Relaxed structures from a DFT study of these cases:
- Hf on Co's site in CoSi (P213)
- Hf on Si's site in CoSi (P213)

They can include metastable forms and reference structures, such as a clean host or a free molecule. Learned potentials proposed many of the starting structures, and made any amorphous part.

A periodic cell (Co107HfSi108), relaxed in r2SCAN:
216
Lattice="13.1487 0 0 0 13.1487 0 0 0 13.1487" pbc="T T T"
Co 5.077 0.641 0.615
Co 9.361 0.645 0.622
Co 5.036 5.036 0.641
Co 9.405 5.023 0.636
Co 0.615 5.077 0.641
Co 0.622 9.361 0.645
Co 5.033 9.394 0.636
Co 9.397 9.396 0.636
Hf 0.674 0.674 0.674
Si 5.913 2.898 0.682
Si 10.259 2.882 0.666
Si 1.623 3.12 0.687
Si 1.514 7.26 0.687
Si 5.901 7.259 0.685
Si 10.271 7.255 0.681
Si 1.54 11.426 0.69
Si 5.9 11.629 0.681
Si 10.237 11.628 0.674
Si 7.26 0.687 1.514
Si 11.426 0.69 1.54
Si 2.902 5.112 1.539
Si 7.267 5.074 1.507
Si 11.631 5.076 1.502
Si 2.899 9.423 1.514
Si 7.259 9.443 1.506
Si 11.626 9.44 1.506
Co 12.503 11.625 1.549
Si 3.12 0.687 1.623
Co 8.128 2.837 1.554
Co 12.565 2.76 1.567
Co 3.788 2.884 1.554
Co 3.755 7.223 1.555
Co 8.13 7.213 1.552
Co 12.504 7.214 1.557
Co 3.774 11.57 1.567
Co 8.112 11.587 1.554
Co 10.336 3.738 2.814
Co 5.949 3.757 2.842
Co 1.554 8.128 2.837
Co 5.939 8.124 2.834
Co 10.314 8.122 2.831
Co 5.937 12.512 2.835
Co 1.567 12.565 2.76
Si 5.112 1.539 2.902
Si 9.423 1.514 2.899
Co 1.554 3.788 2.884
Si 0.682 5.913 2.898
Si 5.081 5.899 2.886
Si 9.451 5.887 2.875
Si 0.666 10.259 2.882
Si 5.08 10.263 2.881
Si 9.44 10.26 2.877
Co 10.266 12.481 2.865
Si 0.687 1.623 3.12
Si 3.714 3.714 3.714
Si 8.086 3.705 3.702
Si 12.445 3.731 3.718
Co 7.221 5.936 3.748
Co 11.59 5.942 3.745
Si 3.702 8.086 3.705
Si 8.082 8.078 3.699
Si 12.457 8.083 3.701
Co 2.814 10.336 3.738
Co 7.21 10.311 3.748
Co 11.598 10.325 3.73
Si 3.718 12.445 3.731
Si 8.066 12.455 3.71
Si 12.458 12.491 3.68
Co 2.884 1.554 3.788
Co 7.223 1.555 3.755
Co 11.57 1.567 3.774
Co 2.842 5.949 3.757
Co 5.036 0.641 5.036
Co 9.394 0.636 5.033
Co 0.641 5.036 5.036
Co 5.03 5.03 5.03
Co 9.407 5.023 5.021
Co 0.636 9.405 5.023
Co 5.021 9.407 5.023
Co 9.404 9.402 5.022
Co 0.641 0.615 5.077
Si 1.539 2.902 5.112
Si 5.899 2.886 5.081
Si 10.263 2.881 5.08
Si 1.507 7.267 5.074
Si 5.893 7.263 5.071
Si 10.268 7.26 5.069
Si 1.502 11.631 5.076
Si 5.893 11.638 5.077
Si 10.265 11.633 5.074
Si 2.898 0.682 5.913
Si 7.259 0.685 5.901
Si 11.629 0.681 5.9
Co 3.757 2.842 5.949
Co 8.124 2.834 5.939
Co 12.512 2.835 5.937
Si 2.886 5.081 5.899
Si 7.263 5.071 5.893
Si 11.638 5.077 5.893
Co 3.748 7.221 5.936
Co 8.126 7.214 5.934
Co 12.507 7.217 5.932
Si 7.259 9.447 5.89
Si 2.875 9.451 5.887
Si 11.637 9.451 5.881
Co 3.745 11.59 5.942
Co 8.12 11.592 5.94
Co 12.504 11.594 5.926
Co 5.936 3.748 7.221
Co 10.311 3.748 7.21
Co 1.555 3.755 7.223
Co 1.552 8.13 7.213
Co 5.934 8.126 7.214
Co 10.314 8.126 7.208
Co 1.557 12.504 7.214
Co 5.932 12.507 7.217
Co 10.306 12.503 7.21
Si 0.687 1.514 7.26
Si 5.074 1.507 7.267
Si 9.443 1.506 7.259
Si 0.685 5.901 7.259
Si 5.071 5.893 7.263
Si 9.447 5.89 7.259
Si 0.681 10.271 7.255
Si 5.069 10.268 7.26
Si 9.443 10.264 7.255
Co 2.837 1.554 8.128
Co 7.213 1.552 8.13
Co 11.587 1.554 8.112
Si 3.705 3.702 8.086
Si 8.078 3.699 8.082
Si 12.455 3.71 8.066
Co 2.834 5.939 8.124
Co 7.214 5.934 8.126
Co 11.592 5.94 8.12
Si 3.699 8.082 8.078
Si 8.077 8.077 8.077
Si 12.459 8.08 8.072
Co 2.831 10.314 8.122
Co 7.208 10.314 8.126
Co 11.589 10.309 8.114
Si 3.701 12.457 8.083
Si 8.072 12.459 8.08
Si 12.452 12.453 8.063
Co 0.645 0.622 9.361
Co 5.023 0.636 9.405
Co 9.396 0.636 9.397
Si 1.514 2.899 9.423
Si 10.26 2.877 9.44
Co 0.636 5.033 9.394
Co 5.023 5.021 9.407
Co 9.402 5.022 9.404
Si 1.506 7.259 9.443
Si 5.89 7.259 9.447
Si 10.264 7.255 9.443
Co 0.636 9.397 9.396
Co 5.022 9.404 9.402
Co 9.398 9.398 9.398
Si 1.506 11.626 9.44
Si 10.253 11.63 9.431
Si 5.887 2.875 9.451
Si 5.881 11.637 9.451
Si 11.628 0.674 10.237
Si 2.882 0.666 10.259
Si 7.255 0.681 10.271
Co 3.738 2.814 10.336
Co 8.122 2.831 10.314
Co 12.481 2.865 10.266
Si 2.881 5.08 10.263
Si 7.26 5.069 10.268
Si 11.633 5.074 10.265
Co 3.748 7.21 10.311
Co 8.126 7.208 10.314
Co 12.503 7.21 10.306
Si 2.877 9.44 10.26
Si 7.255 9.443 10.264
Si 11.63 9.431 10.253
Co 3.73 11.598 10.325
Co 8.114 11.589 10.309
Co 12.5 11.567 10.278
Si 0.69 1.54 11.426
Si 5.076 1.502 11.631
Si 9.44 1.506 11.626
Co 5.942 3.745 11.59
Co 10.325 3.73 11.598
Co 1.567 3.774 11.57
Si 0.681 5.9 11.629
Si 5.077 5.893 11.638
Si 9.451 5.881 11.637
Co 1.554 8.112 11.587
Co 5.94 8.12 11.592
Co 10.309 8.114 11.589
Si 0.674 10.237 11.628
Si 5.074 10.265 11.633
Si 9.431 10.253 11.63
Co 1.549 12.503 11.625
Co 5.926 12.504 11.594
Co 10.278 12.5 11.567
Si 3.731 3.718 12.445
Si 12.375 12.375 12.375
Co 11.625 1.549 12.503
Co 7.214 1.557 12.504
Si 8.083 3.701 12.457
Si 12.491 3.68 12.458
Co 2.835 5.937 12.512
Co 7.217 5.932 12.507
Co 11.594 5.926 12.504
Si 3.71 8.066 12.455
Si 8.08 8.072 12.459
Si 12.453 8.063 12.452
Co 2.865 10.266 12.481
Co 7.21 10.306 12.503
Co 11.567 10.278 12.5
Si 3.68 12.458 12.491
Si 8.063 12.452 12.453
Co 2.76 1.567 12.565

A periodic cell (Co108HfSi107), relaxed in r2SCAN:
216
Lattice="13.1487 0 0 0 13.1487 0 0 0 13.1487" pbc="T T T"
Co 0.621 0.621 0.621
Co 5.028 0.624 0.619
Co 9.4 0.633 0.631
Si 1.475 2.858 0.646
Co 0.619 5.028 0.624
Co 9.41 5.026 0.635
Co 0.631 9.4 0.633
Co 5.024 9.404 0.64
Co 9.403 9.405 0.639
Si 5.903 2.875 0.669
Si 10.271 2.876 0.675
Co 5.017 5.017 0.662
Si 1.499 7.26 0.685
Si 5.888 7.258 0.692
Si 10.273 7.262 0.684
Si 1.494 11.627 0.673
Si 5.89 11.637 0.684
Si 10.266 11.639 0.682
Co 3.72 2.762 1.428
Si 2.858 0.646 1.475
Si 7.26 0.685 1.499
Si 11.627 0.673 1.494
Co 8.147 2.82 1.543
Co 12.476 2.811 1.523
Si 2.839 5.063 1.483
Si 7.281 5.08 1.499
Si 11.64 5.068 1.503
Si 2.875 9.452 1.501
Si 7.261 9.454 1.506
Si 11.639 9.451 1.504
Co 3.742 11.584 1.544
Co 12.498 11.589 1.545
Co 3.738 7.219 1.557
Co 8.133 7.22 1.557
Co 12.501 7.218 1.55
Co 8.125 11.595 1.554
Si 5.063 1.483 2.839
Co 1.428 3.72 2.762
Co 6.03 3.739 2.815
Co 10.321 3.747 2.828
Co 1.543 8.147 2.82
Co 5.944 8.138 2.836
Co 10.32 8.132 2.831
Co 1.523 12.476 2.811
Co 5.934 12.509 2.828
Co 10.312 12.507 2.828
Si 0.646 1.475 2.858
Si 9.452 1.501 2.875
Si 0.669 5.903 2.875
Si 5.113 5.925 2.891
Si 9.461 5.894 2.879
Si 0.675 10.271 2.876
Si 5.071 10.279 2.875
Si 9.449 10.275 2.877
Co 2.762 1.428 3.72
Co 11.584 1.544 3.742
Co 7.219 1.557 3.738
Hf 3.713 3.713 3.713
Si 8.119 3.695 3.704
Si 12.448 3.693 3.694
Co 11.598 5.94 3.748
Co 2.815 6.03 3.739
Si 3.704 8.119 3.695
Si 8.092 8.093 3.7
Si 12.462 8.086 3.698
Co 2.828 10.321 3.747
Co 7.213 10.325 3.747
Co 11.589 10.317 3.746
Si 3.694 12.448 3.693
Si 8.079 12.469 3.696
Si 12.452 12.455 3.694
Co 7.243 5.953 3.759
Co 0.624 0.619 5.028
Co 9.404 0.64 5.024
Co 5.017 0.662 5.017
Co 0.662 5.017 5.017
Co 9.422 5.026 5.03
Co 0.635 9.41 5.026
Co 5.03 9.422 5.026
Co 9.409 9.412 5.025
Si 1.483 2.839 5.063
Si 5.925 2.891 5.113
Si 10.279 2.875 5.071
Co 5.133 5.133 5.133
Si 1.499 7.281 5.08
Si 5.924 7.308 5.085
Si 10.282 7.268 5.072
Si 1.503 11.64 5.068
Si 10.27 11.645 5.069
Si 5.888 11.659 5.067
Si 2.875 0.669 5.903
Si 7.258 0.692 5.888
Si 11.637 0.684 5.89
Co 8.138 2.836 5.944
Co 12.509 2.828 5.934
Si 2.891 5.113 5.925
Si 7.308 5.085 5.924
Si 11.659 5.067 5.888
Co 8.15 7.235 5.947
Co 12.516 7.214 5.939
Si 2.879 9.461 5.894
Si 7.268 9.465 5.897
Si 11.643 9.454 5.891
Co 3.748 11.598 5.94
Co 8.127 11.605 5.936
Co 12.506 11.595 5.937
Co 3.739 2.815 6.03
Co 3.759 7.243 5.953
Co 1.557 3.738 7.219
Co 10.325 3.747 7.213
Co 5.953 3.759 7.243
Co 1.557 8.133 7.22
Co 5.947 8.15 7.235
Co 10.327 8.134 7.218
Co 1.55 12.501 7.218
Co 5.939 12.516 7.214
Co 10.318 12.51 7.215
Si 0.685 1.499 7.26
Si 5.08 1.499 7.281
Si 9.454 1.506 7.261
Si 0.692 5.888 7.258
Si 5.085 5.924 7.308
Si 9.465 5.897 7.268
Si 0.684 10.273 7.262
Si 5.072 10.282 7.268
Si 9.453 10.277 7.262
Co 2.82 1.543 8.147
Co 7.22 1.557 8.133
Co 11.595 1.554 8.125
Si 3.695 3.704 8.119
Si 8.093 3.7 8.092
Si 12.469 3.696 8.079
Co 2.836 5.944 8.138
Co 7.235 5.947 8.15
Co 11.605 5.936 8.127
Si 3.7 8.092 8.093
Si 8.089 8.089 8.089
Si 12.467 8.081 8.082
Co 2.831 10.32 8.132
Co 7.218 10.327 8.134
Co 11.596 10.318 8.129
Si 3.698 12.462 8.086
Si 8.082 12.467 8.081
Si 12.46 12.461 8.079
Co 0.633 0.631 9.4
Co 5.026 0.635 9.41
Co 9.405 0.639 9.403
Si 10.275 2.877 9.449
Co 0.64 5.024 9.404
Co 5.026 5.03 9.422
Co 9.412 5.025 9.409
Co 0.639 9.403 9.405
Co 5.025 9.409 9.412
Co 9.407 9.407 9.407
Si 10.271 11.642 9.45
Si 1.501 2.875 9.452
Si 5.894 2.879 9.461
Si 1.506 7.261 9.454
Si 5.897 7.268 9.465
Si 10.277 7.262 9.453
Si 1.504 11.639 9.451
Si 5.891 11.643 9.454
Si 2.876 0.675 10.271
Si 7.262 0.684 10.273
Si 11.639 0.682 10.266
Co 3.747 2.828 10.321
Co 8.132 2.831 10.32
Co 12.507 2.828 10.312
Si 2.875 5.071 10.279
Si 7.268 5.072 10.282
Si 11.645 5.069 10.27
Co 3.747 7.213 10.325
Co 8.134 7.218 10.327
Co 12.51 7.215 10.318
Si 2.877 9.449 10.275
Si 11.642 9.45 10.271
Si 7.262 9.453 10.277
Co 3.746 11.589 10.317
Co 8.129 11.596 10.318
Co 12.507 11.592 10.314
Si 0.673 1.494 11.627
Si 5.068 1.503 11.64
Si 9.451 1.504 11.639
Co 1.544 3.742 11.584
Co 5.94 3.748 11.598
Co 10.317 3.746 11.589
Si 0.684 5.89 11.637
Si 9.454 5.891 11.643
Co 1.554 8.125 11.595
Co 5.936 8.127 11.605
Co 10.318 8.129 11.596
Si 0.682 10.266 11.639
Si 5.069 10.27 11.645
Si 9.45 10.271 11.642
Co 1.545 12.498 11.589
Co 5.937 12.506 11.595
Co 10.314 12.507 11.592
Si 5.067 5.888 11.659
Si 3.693 3.694 12.448
Co 2.811 1.523 12.476
Co 11.589 1.545 12.498
Co 7.218 1.55 12.501
Si 8.086 3.698 12.462
Si 12.455 3.694 12.452
Co 2.828 5.934 12.509
Co 7.214 5.939 12.516
Co 11.595 5.937 12.506
Si 3.696 8.079 12.469
Si 8.081 8.082 12.467
Si 12.461 8.079 12.46
Co 2.828 10.312 12.507
Co 7.215 10.318 12.51
Co 11.592 10.314 12.507
Si 3.694 12.452 12.455
Si 8.079 12.46 12.461
Si 12.454 12.454 12.454
